Relaxed surfaces of InRu3V2 (P-3m1)

Miller indices refer to the conventional cell with roughly a = 4.3 Å, c = 5.3 Å. A slab's termination, or an adsorbate's site, needn't be the most stable one. Unless it was free, the lattice is the bulk crystal's, which may come from another functional.

A (0001) slab (2 In, 6 Ru and 4 V atoms, net moment 0.2 μB), relaxed in r2SCAN with the first 5 atoms held:
12
Lattice="4.3112 0 0 -2.1556 3.7336 0 0 0 24.2633" pbc="T T F"
Ru 0 2.489 10.584
In 0 0 11.616
Ru 2.156 1.245 12.647
V 0 2.489 13.399
Ru 0 0 14.3
Ru 2.156 1.245 7.601
V 0 2.489 8.155
Ru 0 0 8.901
V 2.156 1.245 9.822
V 2.156 1.245 15.364
Ru 0 2.489 15.758
In 0 0 17.046

A (10-11) slab (8 In, 24 Ru and 16 V atoms, net moment 5.2 μB), relaxed in r2SCAN:
48
Lattice="4.3112 0 0 0 13.0765 0 0 0 26.8199" pbc="T T F"
Ru 0 1.835 7.661
V 0 7.514 8.023
V 2.156 0.608 8.06
In 2.156 10.658 8.241
In 0 4.516 8.39
Ru 2.156 6.276 8.586
Ru 0 12.263 8.602
Ru 2.156 2.965 9.31
Ru 0 9.492 9.402
V 0 1.545 9.783
V 2.156 8.189 9.854
Ru 2.156 0.008 10.338
Ru 0 6.568 10.43
V 2.156 5.106 10.721
V 0 11.713 10.87
Ru 0 3.833 11.348
Ru 2.156 10.481 11.482
In 2.156 2.229 11.835
In 0 8.844 11.935
Ru 2.156 7.26 12.296
Ru 0 0.661 12.367
V 0 5.957 12.846
V 2.156 12.437 13.003
Ru 2.156 4.483 13.3
Ru 0 11.01 13.519
V 0 3.056 13.817
V 2.156 9.536 13.974
Ru 2.156 1.756 14.453
Ru 0 8.233 14.524
In 2.156 6.649 14.885
In 0 0.188 14.985
Ru 0 5.012 15.338
Ru 2.156 11.66 15.472
V 2.156 3.78 15.95
V 0 10.387 16.099
Ru 2.156 8.925 16.39
Ru 0 2.408 16.482
V 2.156 0.871 17.037
V 0 7.304 16.966
Ru 2.156 6.001 17.418
Ru 0 12.528 17.509
Ru 2.156 3.23 18.218
Ru 0 9.217 18.234
In 2.156 10.977 18.43
In 0 4.835 18.579
V 0 1.809 18.76
V 2.156 7.979 18.797
Ru 2.156 0.582 19.159

A (11-20) slab (5 In, 15 Ru and 10 V atoms), relaxed in r2SCAN:
30
Lattice="5.3674 0 0 0 7.4671 0 0 0 23.1823" pbc="T T F"
In 0 0 6.825
Ru 1.221 2.501 7.405
V 3.566 2.477 7.365
V 1.801 4.99 7.365
Ru 4.146 4.966 7.405
Ru 2.684 0 7.497
V 1.698 1.218 9.365
Ru 4.39 1.228 9.419
Ru 0.977 6.239 9.419
V 3.669 6.249 9.365
In 0 3.734 9.459
Ru 2.684 3.734 9.475
In 0 0 11.591
Ru 2.684 0 11.591
V 3.551 2.428 11.591
Ru 1.093 2.485 11.591
V 1.817 5.039 11.591
Ru 4.274 4.982 11.591
In 0 3.734 13.723
Ru 2.684 3.734 13.708
V 1.698 1.218 13.817
Ru 4.39 1.228 13.763
Ru 0.977 6.239 13.763
V 3.669 6.249 13.817
Ru 2.684 0 15.685
Ru 1.221 2.501 15.778
V 3.566 2.477 15.817
V 1.801 4.99 15.817
Ru 4.146 4.966 15.778
In 0 0 16.357

A (10-12) slab (5 In, 15 Ru and 10 V atoms, net moment 0.7 μB), relaxed in r2SCAN:
30
Lattice="4.3112 0 0 0 9.196 0 0 0 23.4991" pbc="T T F"
In 0 3.213 6.93
V 0 6.234 7.427
V 0 0.099 7.529
Ru 2.156 1.653 7.536
Ru 2.156 7.678 7.524
Ru 2.156 4.827 7.618
V 2.156 3.109 9.419
Ru 0 4.649 9.533
V 2.156 6.204 9.526
Ru 0 7.642 9.456
In 2.156 0.075 9.635
Ru 0 1.761 9.672
Ru 2.156 4.622 11.579
Ru 2.156 1.668 11.75
V 0 3.217 11.707
In 0 6.266 11.75
V 0 0.118 11.792
Ru 2.156 7.909 11.92
Ru 0 1.574 13.827
In 2.156 3.26 13.864
Ru 0 4.889 14.043
V 2.156 6.327 13.974
Ru 0 7.883 13.966
V 2.156 0.226 14.08
Ru 2.156 7.704 15.881
Ru 2.156 1.682 15.963
V 0 3.236 15.97
Ru 2.156 4.853 15.975
V 0 6.297 16.072
In 0 0.122 16.569
